Relaxed structures: P63mc BeO(10-10) on P-3m1 Mg3Sb2(0001)

3 cells of BeO(10-10) on 2 of Mg3Sb2(0001), with [0001] along [11-20]; the film is strained by +4.4% and −2.1% in the plane and −0.1% along its normal. The learned potential PET-MAD placed the film on the substrate, for up to three pairs of terminations. DFT then relaxed up to 6 Å on each side of the interface, with the rest of the substrate held and the rest of the film rigid, and the same atoms of each slab alone.

The interface (42 Be, 24 Mg, 42 O and 16 Sb atoms), relaxed in r2SCAN+rVV10:
124
Lattice="4.5591 0 0 0 7.8965 0 0 0 57.6" pbc="T T F"
Mg 2.277 1.322 7.216
Mg 4.557 5.27 7.216
Sb 4.557 2.638 7.928
Sb 2.278 6.586 7.928
Mg 0.008 0.003 9.664
Mg 2.287 3.952 9.664
Sb 2.28 1.315 11.253
Sb 0.001 5.263 11.253
Mg 0 2.632 12.258
Mg 2.28 6.58 12.258
Mg 2.28 1.316 14.176
Mg 0 5.264 14.176
Sb 0 2.632 15.181
Sb 2.28 6.58 15.181
Mg 0 0 16.819
Mg 2.28 3.948 16.819
Sb 2.28 1.316 18.456
Sb 0 5.264 18.456
Mg 0 2.632 19.462
Mg 2.28 6.58 19.462
Mg 2.28 1.316 21.379
Mg 0 5.264 21.379
Sb 0 2.632 22.384
Sb 2.28 6.58 22.384
Mg 0 0 24.022
Mg 2.28 3.948 24.022
Sb 2.28 1.316 25.659
Sb 0 5.264 25.659
Mg 0 2.632 26.665
Mg 2.28 6.58 26.665
Mg 2.28 1.316 28.582
Mg 0 5.264 28.582
Sb 0.057 2.643 29.574
Sb 2.226 6.582 29.613
Mg 4.423 7.801 31.102
Mg 2.454 3.736 31.273
Sb 3.032 1.368 33.062
Sb 3.999 5.216 33.152
Mg 1.656 6.82 33.673
Mg 0.882 2.883 34.093
Be 3.084 1.658 35.734
O 1.571 6.928 35.739
O 1.471 1.717 35.817
O 1.549 4.251 35.781
Be 3.139 4.334 35.782
Be 3.138 6.917 35.947
Be 0.953 5.587 36.445
Be 0.927 0.37 36.45
O 3.775 0.354 36.481
O 3.779 2.991 36.455
O 3.8 5.615 36.542
Be 0.947 2.996 36.592
O 1.501 0.35 38.056
Be 3.2 0.361 38.072
O 1.509 2.989 38.11
Be 3.207 2.986 38.056
O 1.511 5.615 38.059
Be 3.209 5.609 38.095
Be 0.938 1.66 38.845
O 3.782 1.671 38.832
O 3.786 4.296 38.845
Be 0.941 6.932 38.829
O 3.782 6.939 38.844
Be 0.941 4.311 38.85
O 1.505 1.668 40.385
Be 3.216 1.67 40.39
O 1.505 4.3 40.385
Be 3.216 4.303 40.39
O 1.505 6.933 40.385
Be 3.216 6.935 40.39
Be 0.936 0.354 41.168
O 3.785 0.352 41.173
Be 0.936 2.986 41.168
O 3.785 2.984 41.173
Be 0.936 5.618 41.168
O 3.785 5.617 41.173
O 1.505 0.352 42.713
Be 3.216 0.354 42.717
O 1.505 2.984 42.713
Be 3.216 2.986 42.717
O 1.505 5.617 42.713
Be 3.216 5.619 42.717
Be 0.936 1.67 43.495
O 3.785 1.668 43.5
Be 0.936 4.302 43.495
O 3.785 4.301 43.5
Be 0.936 6.934 43.495
O 3.785 6.933 43.5
O 1.505 1.668 45.04
Be 3.216 1.67 45.044
O 1.505 4.3 45.04
Be 3.216 4.303 45.044
O 1.505 6.933 45.04
Be 3.216 6.935 45.044
Be 0.936 0.354 45.822
O 3.785 0.352 45.828
Be 0.936 2.986 45.822
O 3.785 2.984 45.828
Be 0.936 5.618 45.822
O 3.785 5.617 45.828
O 1.509 0.354 47.371
Be 3.231 0.354 47.38
O 1.509 2.986 47.371
Be 3.231 2.986 47.38
O 1.509 5.618 47.371
Be 3.231 5.618 47.38
Be 0.918 1.67 48.102
O 3.797 1.67 48.137
Be 0.918 4.303 48.102
O 3.797 4.302 48.137
Be 0.918 6.935 48.102
O 3.797 6.934 48.137
O 1.513 1.671 49.734
O 1.513 4.303 49.734
O 1.513 6.935 49.734
Be 3.236 1.669 49.788
Be 3.236 4.301 49.788
Be 3.236 6.933 49.788
Be 0.772 0.355 50.197
Be 0.772 2.988 50.197
Be 0.772 5.62 50.197
O 3.835 0.353 50.414
O 3.835 2.985 50.414
O 3.835 5.617 50.414

The strained slab of P63mc BeO(10-10) alone (42 Be and 42 O atoms), relaxed in r2SCAN+rVV10:
84
Lattice="4.5591 0 0 0 7.8965 0 0 0 28" pbc="T T F"
O 1.556 1.694 6.684
O 1.556 4.326 6.684
O 1.556 6.958 6.684
Be 3.051 1.694 6.889
Be 3.051 4.326 6.889
Be 3.051 6.959 6.889
Be 0.956 0.378 7.302
Be 0.956 3.01 7.302
Be 0.956 5.642 7.302
O 3.786 0.378 7.359
O 3.786 3.01 7.359
O 3.786 5.642 7.359
O 1.517 0.377 8.969
Be 3.199 0.378 8.995
O 1.517 3.01 8.969
Be 3.198 3.01 8.995
O 1.518 5.642 8.969
Be 3.199 5.642 8.995
Be 0.956 1.694 9.722
O 3.789 1.694 9.73
Be 0.955 4.327 9.722
O 3.788 4.326 9.73
Be 0.955 6.958 9.722
O 3.788 6.959 9.73
O 1.509 1.693 11.279
Be 3.22 1.695 11.283
O 1.509 4.325 11.279
Be 3.22 4.327 11.283
O 1.509 6.957 11.279
Be 3.22 6.959 11.283
Be 0.94 0.379 12.061
O 3.789 0.377 12.066
Be 0.94 3.011 12.061
O 3.789 3.009 12.066
Be 0.94 5.643 12.061
O 3.789 5.641 12.066
O 1.509 0.377 13.606
Be 3.22 0.379 13.61
O 1.509 3.009 13.606
Be 3.22 3.011 13.61
O 1.509 5.641 13.606
Be 3.22 5.643 13.61
Be 0.94 1.695 14.389
O 3.789 1.693 14.394
Be 0.94 4.327 14.389
O 3.789 4.325 14.394
Be 0.94 6.959 14.389
O 3.789 6.957 14.394
O 1.509 1.693 15.933
Be 3.22 1.695 15.938
O 1.509 4.325 15.933
Be 3.22 4.327 15.938
O 1.509 6.957 15.933
Be 3.22 6.959 15.938
Be 0.94 0.379 16.716
O 3.789 0.377 16.721
Be 0.94 3.011 16.716
O 3.789 3.009 16.721
Be 0.94 5.643 16.716
O 3.789 5.641 16.721
O 1.513 0.379 18.264
Be 3.235 0.378 18.273
O 1.513 3.011 18.264
Be 3.235 3.011 18.273
O 1.513 5.643 18.264
Be 3.235 5.643 18.273
Be 0.922 1.695 18.996
O 3.801 1.694 19.03
Be 0.922 4.327 18.996
O 3.801 4.327 19.03
Be 0.922 6.959 18.996
O 3.801 6.959 19.03
O 1.517 1.696 20.627
O 1.517 4.328 20.627
O 1.517 6.96 20.627
Be 3.24 1.694 20.682
Be 3.24 4.326 20.682
Be 3.24 6.958 20.682
Be 0.776 0.38 21.091
Be 0.776 3.012 21.091
Be 0.776 5.644 21.091
O 3.839 0.377 21.308
O 3.839 3.009 21.308
O 3.839 5.642 21.308
